Relaxed structures: P63/mmc SrCuAs(10-10) on P-4m2 InGaP2(100) [zincblende (110)]

3 cells of SrCuAs(10-10) on 5 of InGaP2(100), with [1-21-3] along [02-1]; the film is strained by +5.0% and +0.1% in the plane and −1.0% along its normal. The learned potential PET-MAD placed the film on the substrate, for up to three pairs of terminations. DFT then relaxed up to 6 Å on each side of the interface, with the rest of the substrate held and the rest of the film rigid, and the same atoms of each slab alone.

The interface (36 As, 36 Cu, 30 Ga, 30 In, 60 P and 36 Sr atoms), relaxed in r2SCAN+rVV10:
228
Lattice="-7.9693 5.7092 0 -3.9847 -11.4185 0 0 0 60.48" pbc="T T F"
P -3.989 -9.969 7.285
P -7.974 -4.26 7.285
P -3.989 -4.26 7.285
P -7.974 1.449 7.285
P -3.989 1.449 7.285
Ga -5.981 -8.921 7.979
Ga -9.965 -3.212 7.979
Ga -5.981 -3.212 7.979
Ga -1.996 -3.212 7.979
Ga -5.981 2.497 7.979
In -3.983 -11.402 9.422
In -7.968 -5.693 9.422
In -3.983 -5.693 9.422
In -7.968 0.016 9.422
In -3.983 0.016 9.422
P -5.977 -7.24 9.597
P -9.962 -1.53 9.597
P -5.977 -1.53 9.597
P -1.992 -1.53 9.597
P -5.977 4.179 9.597
P -3.983 -9.896 11.506
P -7.968 -4.187 11.506
P -3.983 -4.187 11.506
P -7.968 1.523 11.506
P -3.983 1.523 11.506
Ga -5.975 -8.581 11.57
Ga -9.959 -2.872 11.57
Ga -5.975 -2.872 11.57
Ga -1.99 -2.872 11.57
Ga -5.975 2.837 11.57
P -5.977 -7.257 13.529
In -7.969 -5.709 13.529
In -3.985 -5.709 13.529
P -9.962 -1.548 13.529
P -5.977 -1.548 13.529
P -1.992 -1.548 13.529
In -7.969 0 13.529
In -3.985 0 13.529
In 0 0 13.529
P -5.977 4.161 13.529
P -3.985 -9.87 15.521
Ga -5.977 -8.564 15.521
P -7.969 -4.161 15.521
P -3.985 -4.161 15.521
Ga -9.962 -2.855 15.521
Ga -5.977 -2.855 15.521
Ga -1.992 -2.855 15.521
P -7.969 1.548 15.521
P -3.985 1.548 15.521
Ga -5.977 2.855 15.521
P -5.977 -7.257 17.513
In -7.969 -5.709 17.513
In -3.985 -5.709 17.513
P -9.962 -1.548 17.513
P -5.977 -1.548 17.513
P -1.992 -1.548 17.513
In -7.969 0 17.513
In -3.985 0 17.513
In 0 0 17.513
P -5.977 4.161 17.513
P -3.985 -9.87 19.506
Ga -5.977 -8.564 19.506
P -7.969 -4.161 19.506
P -3.985 -4.161 19.506
Ga -9.962 -2.855 19.506
Ga -5.977 -2.855 19.506
Ga -1.992 -2.855 19.506
P -7.969 1.548 19.506
P -3.985 1.548 19.506
Ga -5.977 2.855 19.506
P -5.977 -7.257 21.498
In -7.969 -5.709 21.498
In -3.985 -5.709 21.498
P -9.962 -1.548 21.498
P -5.977 -1.548 21.498
P -1.992 -1.548 21.498
In -7.969 0 21.498
In -3.985 0 21.498
In 0 0 21.498
P -5.977 4.161 21.498
P -3.985 -9.87 23.49
Ga -5.977 -8.564 23.49
P -7.969 -4.161 23.49
P -3.985 -4.161 23.49
Ga -9.962 -2.855 23.49
Ga -5.977 -2.855 23.49
Ga -1.992 -2.855 23.49
P -7.969 1.548 23.49
P -3.985 1.548 23.49
Ga -5.977 2.855 23.49
P -5.957 -7.237 25.397
P -9.973 -1.515 25.431
In -0.017 -0.035 25.445
In -7.955 -5.712 25.468
In -3.978 -5.654 25.524
P -6.004 -1.587 25.532
P -2.003 -1.579 25.516
In -7.966 0.025 25.522
In -4.013 -0.04 25.486
P -5.973 4.148 25.494
Ga -6.064 -8.637 27.275
P -4.008 -9.857 27.43
Ga -9.952 -2.849 27.363
P -7.953 -4.11 27.463
P -4.041 1.498 27.498
Ga -6.03 2.799 27.468
P -3.944 -4.124 27.564
Ga -5.903 -2.777 27.642
Ga -2.006 -2.763 27.629
P -8.025 1.532 27.568
In -8.168 -6.046 28.99
P -6.039 -7.257 29.115
In -0.137 -0.306 29.066
In -3.926 -5.991 29.262
P -9.848 -1.876 29.448
In -7.892 -0.223 29.424
In -3.991 0.094 29.625
P -6.133 3.949 29.614
P -5.875 -1.675 29.738
P -2.091 -1.619 29.77
Cu -6.128 1.949 30.845
Cu -6.119 -8.14 31.103
Cu -2.184 -6.029 31.125
As -3.939 1.98 31.89
As -8.22 0.815 31.969
As -4.27 -6.919 32.158
Sr -5.378 -0.546 32.92
Sr -9.195 -2.396 33.023
Sr -3.264 -4.07 33.078
Sr -7.303 3.519 33.062
Sr -5.174 -10.017 33.21
Sr -7.169 -6.149 33.152
As -10.167 -5.198 34.252
As -6.256 -3.282 34.275
As -2.221 -1.385 34.315
Cu -4.213 2.252 34.307
Cu -8.202 0.515 34.365
Cu -4.203 -7.022 34.498
As -6.228 -8.067 35.499
As -2.187 -6.148 35.514
Cu -8.211 -4.235 35.497
Cu -4.248 -2.309 35.483
Cu -0.228 -0.447 35.523
As -6.227 1.482 35.469
Sr -3.194 -9.015 36.724
Sr -9.205 -7.106 36.692
Sr -5.236 -5.148 36.725
Sr -1.245 -3.28 36.713
Sr -7.2 -1.392 36.705
Sr -3.228 0.482 36.716
Cu -6.212 -8.049 37.927
Cu -2.227 -6.146 37.927
As -8.202 -4.241 37.929
As -4.217 -2.338 37.929
As -0.233 -0.435 37.929
Cu -6.212 1.467 37.927
As -4.22 -7.096 39.128
Cu -10.196 -5.192 39.129
Cu -6.212 -3.289 39.129
Cu -2.227 -1.386 39.129
As -8.205 0.517 39.128
As -4.22 2.42 39.128
Sr -5.214 -9.95 40.347
Sr -7.208 -6.145 40.348
Sr -3.224 -4.242 40.348
Sr -9.198 -2.338 40.347
Sr -5.214 -0.435 40.347
Sr -7.208 3.37 40.348
Cu -4.22 -7.097 41.566
As -10.194 -5.192 41.568
As -6.21 -3.289 41.568
As -2.225 -1.386 41.568
Cu -8.204 0.515 41.566
Cu -4.22 2.418 41.566
As -6.212 -8.047 42.766
As -2.228 -6.144 42.766
Cu -8.204 -4.241 42.768
Cu -4.219 -2.338 42.768
Cu -0.235 -0.435 42.768
As -6.212 1.468 42.766
Sr -3.221 -8.998 43.985
Sr -9.2 -7.097 43.986
Sr -5.216 -5.194 43.986
Sr -1.231 -3.291 43.986
Sr -7.206 -1.386 43.985
Sr -3.221 0.517 43.985
Cu -6.212 -8.049 45.204
Cu -2.227 -6.146 45.204
As -8.202 -4.241 45.206
As -4.217 -2.338 45.206
As -0.233 -0.435 45.206
Cu -6.212 1.467 45.204
As -4.22 -7.096 46.404
Cu -10.196 -5.192 46.406
Cu -6.212 -3.289 46.406
Cu -2.227 -1.386 46.406
As -8.205 0.517 46.404
As -4.22 2.42 46.404
Sr -5.214 -9.95 47.623
Sr -7.208 -6.145 47.624
Sr -3.224 -4.242 47.624
Sr -9.198 -2.338 47.623
Sr -5.214 -0.435 47.623
Sr -7.208 3.37 47.624
Cu -4.217 -7.096 48.835
As -10.197 -5.194 48.843
As -6.213 -3.291 48.843
As -2.228 -1.388 48.843
Cu -8.201 0.517 48.835
Cu -4.217 2.42 48.835
Cu -8.212 -4.244 50.038
Cu -4.227 -2.341 50.038
Cu -0.243 -0.438 50.038
As -6.211 -8.051 50.083
As -2.226 -6.148 50.083
As -6.211 1.465 50.083
Sr -3.215 -8.977 51.178
Sr -9.209 -7.125 51.18
Sr -5.224 -5.222 51.18
Sr -1.24 -3.319 51.18
Sr -7.2 -1.365 51.178
Sr -3.215 0.538 51.178
As -8.198 -4.255 52.468
As -4.213 -2.352 52.468
As -0.229 -0.449 52.468
Cu -10.196 -5.196 53.227
Cu -6.211 -3.293 53.227
Cu -2.226 -1.39 53.227

The strained slab of P63/mmc SrCuAs(10-10) alone (36 As, 36 Cu and 36 Sr atoms), relaxed in r2SCAN+rVV10:
108
Lattice="-7.9693 5.7092 0 -3.9847 -11.4185 0 0 0 35.84" pbc="T T F"
Cu -6.223 -8.065 6.861
Cu -2.238 -6.162 6.861
Cu -6.223 1.45 6.861
As -4.231 -7.113 7.621
As -8.216 0.499 7.621
As -4.231 2.402 7.621
Sr -5.237 -9.986 8.894
Sr -7.212 -6.143 8.895
Sr -3.227 -4.24 8.895
Sr -9.222 -2.373 8.894
Sr -5.237 -0.47 8.894
Sr -7.212 3.372 8.895
Cu -4.232 -7.112 10.044
As -10.208 -5.21 10.01
As -6.224 -3.306 10.01
As -2.239 -1.403 10.01
Cu -8.217 0.501 10.044
Cu -4.232 2.404 10.044
Cu -8.216 -4.257 11.248
Cu -4.232 -2.354 11.248
Cu -0.247 -0.451 11.248
As -6.224 -8.063 11.251
As -2.24 -6.16 11.25
As -6.224 1.452 11.251
Sr -3.231 -9.021 12.458
Sr -9.218 -7.103 12.46
Sr -5.233 -5.2 12.46
Sr -1.249 -3.297 12.46
Sr -7.215 -1.409 12.458
Sr -3.231 0.494 12.459
Cu -6.225 -8.062 13.672
Cu -2.241 -6.159 13.672
As -8.216 -4.254 13.674
As -4.231 -2.351 13.674
As -0.246 -0.448 13.674
Cu -6.225 1.453 13.672
As -4.234 -7.109 14.872
Cu -10.21 -5.206 14.874
Cu -6.225 -3.303 14.874
Cu -2.241 -1.4 14.874
As -8.218 0.503 14.872
As -4.234 2.406 14.872
Sr -5.227 -9.963 16.091
Sr -7.222 -6.159 16.093
Sr -3.237 -4.256 16.093
Sr -9.212 -2.351 16.091
Sr -5.227 -0.448 16.091
Sr -7.222 3.357 16.093
Cu -4.233 -7.111 17.311
As -10.208 -5.206 17.312
As -6.223 -3.303 17.312
As -2.239 -1.4 17.312
Cu -8.218 0.502 17.311
Cu -4.233 2.405 17.311
As -6.226 -8.061 18.511
As -2.241 -6.158 18.511
Cu -8.218 -4.254 18.512
Cu -4.233 -2.351 18.512
Cu -0.248 -0.448 18.512
As -6.226 1.455 18.511
Sr -3.235 -9.012 19.73
Sr -9.214 -7.11 19.731
Sr -5.229 -5.207 19.731
Sr -1.245 -3.304 19.731
Sr -7.22 -1.4 19.73
Sr -3.235 0.503 19.73
Cu -6.225 -8.062 20.949
Cu -2.241 -6.159 20.949
Cu -6.225 1.453 20.949
As -8.216 -4.254 20.951
As -4.231 -2.351 20.951
As -0.246 -0.448 20.951
As -4.234 -7.109 22.149
As -8.218 0.503 22.149
As -4.234 2.406 22.149
Cu -10.21 -5.206 22.151
Cu -6.225 -3.303 22.151
Cu -2.241 -1.4 22.151
Sr -5.227 -9.963 23.368
Sr -7.222 -6.159 23.369
Sr -3.237 -4.256 23.369
Sr -9.212 -2.351 23.368
Sr -5.227 -0.448 23.368
Sr -7.222 3.357 23.369
Cu -4.23 -7.109 24.58
As -10.211 -5.208 24.588
As -6.226 -3.305 24.588
As -2.242 -1.402 24.588
Cu -8.215 0.503 24.58
Cu -4.23 2.406 24.58
As -6.224 -8.064 25.828
As -2.24 -6.161 25.828
Cu -8.226 -4.258 25.783
Cu -4.241 -2.355 25.783
Cu -0.256 -0.452 25.783
As -6.224 1.451 25.828
Sr -3.229 -8.991 26.923
Sr -9.223 -7.138 26.925
Sr -5.238 -5.235 26.925
Sr -1.253 -3.332 26.925
Sr -7.214 -1.379 26.923
Sr -3.229 0.525 26.923
As -8.212 -4.269 28.213
As -4.227 -2.366 28.213
As -0.242 -0.463 28.213
Cu -10.209 -5.21 28.972
Cu -6.225 -3.307 28.972
Cu -2.24 -1.404 28.972

The interface (36 As, 36 Cu, 30 Ga, 30 In, 60 P and 36 Sr atoms), relaxed in r2SCAN+rVV10:
228
Lattice="-7.9693 5.7092 0 -3.9847 -11.4185 0 0 0 60.48" pbc="T T F"
P -5.983 -7.467 7.391
P -9.967 -1.758 7.391
P -5.983 -1.758 7.391
P -1.998 -1.758 7.391
P -5.983 3.951 7.391
In -7.976 -6.113 7.958
In -3.991 -6.113 7.958
In -7.976 -0.404 7.958
In -3.991 -0.404 7.958
In -7.976 5.305 7.958
P -3.984 -9.884 9.531
Ga -5.975 -8.574 9.501
P -7.968 -4.175 9.531
P -3.984 -4.175 9.531
Ga -9.96 -2.865 9.501
Ga -5.975 -2.865 9.501
Ga -1.99 -2.865 9.501
P -7.968 1.534 9.531
P -3.984 1.534 9.531
Ga -5.975 2.845 9.501
P -5.978 -7.285 11.53
P -9.962 -1.576 11.53
P -5.978 -1.575 11.53
P -1.993 -1.575 11.53
P -5.978 4.134 11.53
In -7.968 -5.722 11.563
In -3.984 -5.722 11.563
In -7.968 -0.013 11.563
In -3.984 -0.013 11.563
In -7.968 5.697 11.563
P -3.985 -9.87 13.532
Ga -5.977 -8.564 13.532
P -7.969 -4.161 13.532
P -3.985 -4.161 13.532
Ga -9.962 -2.855 13.532
Ga -5.977 -2.855 13.532
Ga -1.992 -2.855 13.532
P -7.969 1.548 13.532
P -3.985 1.548 13.532
Ga -5.977 2.855 13.532
P -5.977 -7.257 15.524
In -7.969 -5.709 15.524
In -3.985 -5.709 15.524
P -9.962 -1.548 15.524
P -5.977 -1.548 15.524
P -1.992 -1.548 15.524
In -7.969 0 15.524
In -3.985 0 15.524
In 0 0 15.524
P -5.977 4.161 15.524
P -3.985 -9.87 17.516
Ga -5.977 -8.564 17.516
P -7.969 -4.161 17.516
P -3.985 -4.161 17.516
Ga -9.962 -2.855 17.516
Ga -5.977 -2.855 17.516
Ga -1.992 -2.855 17.516
P -7.969 1.548 17.516
P -3.985 1.548 17.516
Ga -5.977 2.855 17.516
P -5.977 -7.257 19.509
In -7.969 -5.709 19.509
In -3.985 -5.709 19.509
P -9.962 -1.548 19.509
P -5.977 -1.548 19.509
P -1.992 -1.548 19.509
In -7.969 0 19.509
In -3.985 0 19.509
In 0 0 19.509
P -5.977 4.161 19.509
P -3.985 -9.87 21.501
Ga -5.977 -8.564 21.501
P -7.969 -4.161 21.501
P -3.985 -4.161 21.501
Ga -9.962 -2.855 21.501
Ga -5.977 -2.855 21.501
Ga -1.992 -2.855 21.501
P -7.969 1.548 21.501
P -3.985 1.548 21.501
Ga -5.977 2.855 21.501
P -5.977 -7.257 23.493
In -7.969 -5.709 23.493
In -3.985 -5.709 23.493
P -9.962 -1.548 23.493
P -5.977 -1.548 23.493
P -1.992 -1.548 23.493
In -7.969 0 23.493
In -3.985 0 23.493
In 0 0 23.493
P -5.977 4.161 23.493
Ga -6.029 -2.899 25.44
Ga -2.008 -2.933 25.379
P -4.002 -9.854 25.521
Ga -5.988 -8.525 25.518
Ga -9.964 -2.856 25.514
P -7.964 1.551 25.476
P -4.018 1.609 25.471
Ga -5.999 2.902 25.478
P -7.991 -4.236 25.598
P -4.027 -4.233 25.58
P -2.034 -1.423 27.146
P -6.113 -1.442 27.335
In -4.084 0.02 27.401
P -9.993 -1.551 27.534
In -8.116 0.116 27.546
P -5.994 4.188 27.472
In -3.968 -11.353 27.579
P -6.04 -7.384 27.636
In -4.067 -5.763 27.698
In -7.972 -5.69 27.769
Ga -2.333 -2.955 28.802
Ga -6.048 -3.019 28.997
Ga -5.944 -9.127 29.352
Ga -9.839 -2.863 29.527
P -8.347 1.8 29.483
Ga -6.29 3.05 29.54
P -4.131 -4.074 29.718
P -3.335 0.493 29.694
P -3.688 -10.054 29.765
P -7.842 -4.128 29.904
Cu -4.388 -7.902 30.715
Cu -4.604 2.005 30.743
Cu -8.382 0.018 30.798
As -10.314 -1.198 31.596
As -6.613 -8.25 31.802
As -6.353 0.636 31.902
Sr -5.452 -5.503 32.456
Sr -1.479 -3.845 32.749
Sr -3.417 -0.102 32.725
Sr -7.47 -2.178 32.764
Sr -3.466 -9.724 32.855
Sr -5.517 3.816 32.876
Cu -2.429 -6.837 34.041
As -4.436 -2.957 34.022
As -0.5 -1.063 34.036
Cu -6.424 -8.598 34.137
As -8.483 -4.831 34.085
Cu -6.446 0.859 34.22
As -4.436 -7.685 35.223
Cu -6.439 -3.92 35.206
Cu -2.48 -1.997 35.22
As -8.459 -0.106 35.227
As -4.434 1.827 35.249
Cu -10.451 -5.804 35.257
Sr -7.438 -6.715 36.42
Sr -3.479 -4.846 36.402
Sr -9.431 -2.961 36.45
Sr -5.438 -1.08 36.417
Sr -1.467 0.847 36.433
Sr -7.486 2.791 36.455
Cu -4.461 -7.705 37.661
As -10.436 -5.8 37.663
As -6.452 -3.897 37.663
As -2.467 -1.994 37.663
Cu -8.446 -0.093 37.661
Cu -4.461 1.81 37.661
As -6.454 -8.655 38.861
As -2.47 -6.752 38.861
Cu -8.446 -4.849 38.863
Cu -4.461 -2.946 38.863
Cu -0.477 -1.043 38.863
As -6.454 0.86 38.861
Sr -3.463 -9.606 40.08
Sr -5.458 -5.802 40.082
Sr -1.473 -3.899 40.082
Sr -7.448 -1.994 40.08
Sr -3.463 -0.091 40.08
Sr -5.458 3.714 40.082
Cu -6.454 -8.657 41.3
Cu -2.469 -6.754 41.3
As -8.444 -4.849 41.302
As -4.459 -2.946 41.302
As -0.475 -1.043 41.302
Cu -6.454 0.859 41.3
As -4.462 -7.704 42.5
Cu -10.438 -5.8 42.502
Cu -6.454 -3.897 42.502
Cu -2.469 -1.994 42.502
As -8.447 -0.091 42.5
As -4.462 1.812 42.5
Sr -7.45 -6.753 43.72
Sr -3.465 -4.85 43.72
Sr -9.44 -2.946 43.719
Sr -5.456 -1.043 43.719
Sr -1.471 0.861 43.719
Sr -7.45 2.762 43.72
Cu -4.461 -7.705 44.938
As -10.436 -5.8 44.94
As -6.452 -3.897 44.94
As -2.467 -1.994 44.94
Cu -8.446 -0.093 44.938
Cu -4.461 1.81 44.938
As -6.454 -8.655 46.138
As -2.47 -6.752 46.138
Cu -8.446 -4.849 46.14
Cu -4.461 -2.946 46.14
Cu -0.477 -1.043 46.14
As -6.454 0.86 46.138
Sr -3.463 -9.606 47.357
Sr -5.458 -5.802 47.358
Sr -1.473 -3.899 47.358
Sr -7.448 -1.994 47.357
Sr -3.463 -0.091 47.357
Sr -5.458 3.714 47.358
Cu -6.451 -8.655 48.569
Cu -2.466 -6.752 48.569
As -8.447 -4.851 48.577
As -4.462 -2.948 48.577
As -0.478 -1.045 48.577
Cu -6.451 0.86 48.569
As -4.46 -7.707 49.817
Cu -10.446 -5.804 49.772
Cu -6.462 -3.901 49.772
Cu -2.477 -1.998 49.772
As -8.445 -0.095 49.817
As -4.46 1.808 49.817
Sr -7.459 -6.781 50.914
Sr -3.474 -4.878 50.914
Sr -9.434 -2.924 50.912
Sr -5.449 -1.021 50.912
Sr -1.465 0.882 50.912
Sr -7.458 2.734 50.914
As -10.432 -5.815 52.202
As -6.447 -3.912 52.202
As -2.463 -2.009 52.202
Cu -8.445 -4.853 52.961
Cu -4.461 -2.949 52.961
Cu -0.476 -1.046 52.961
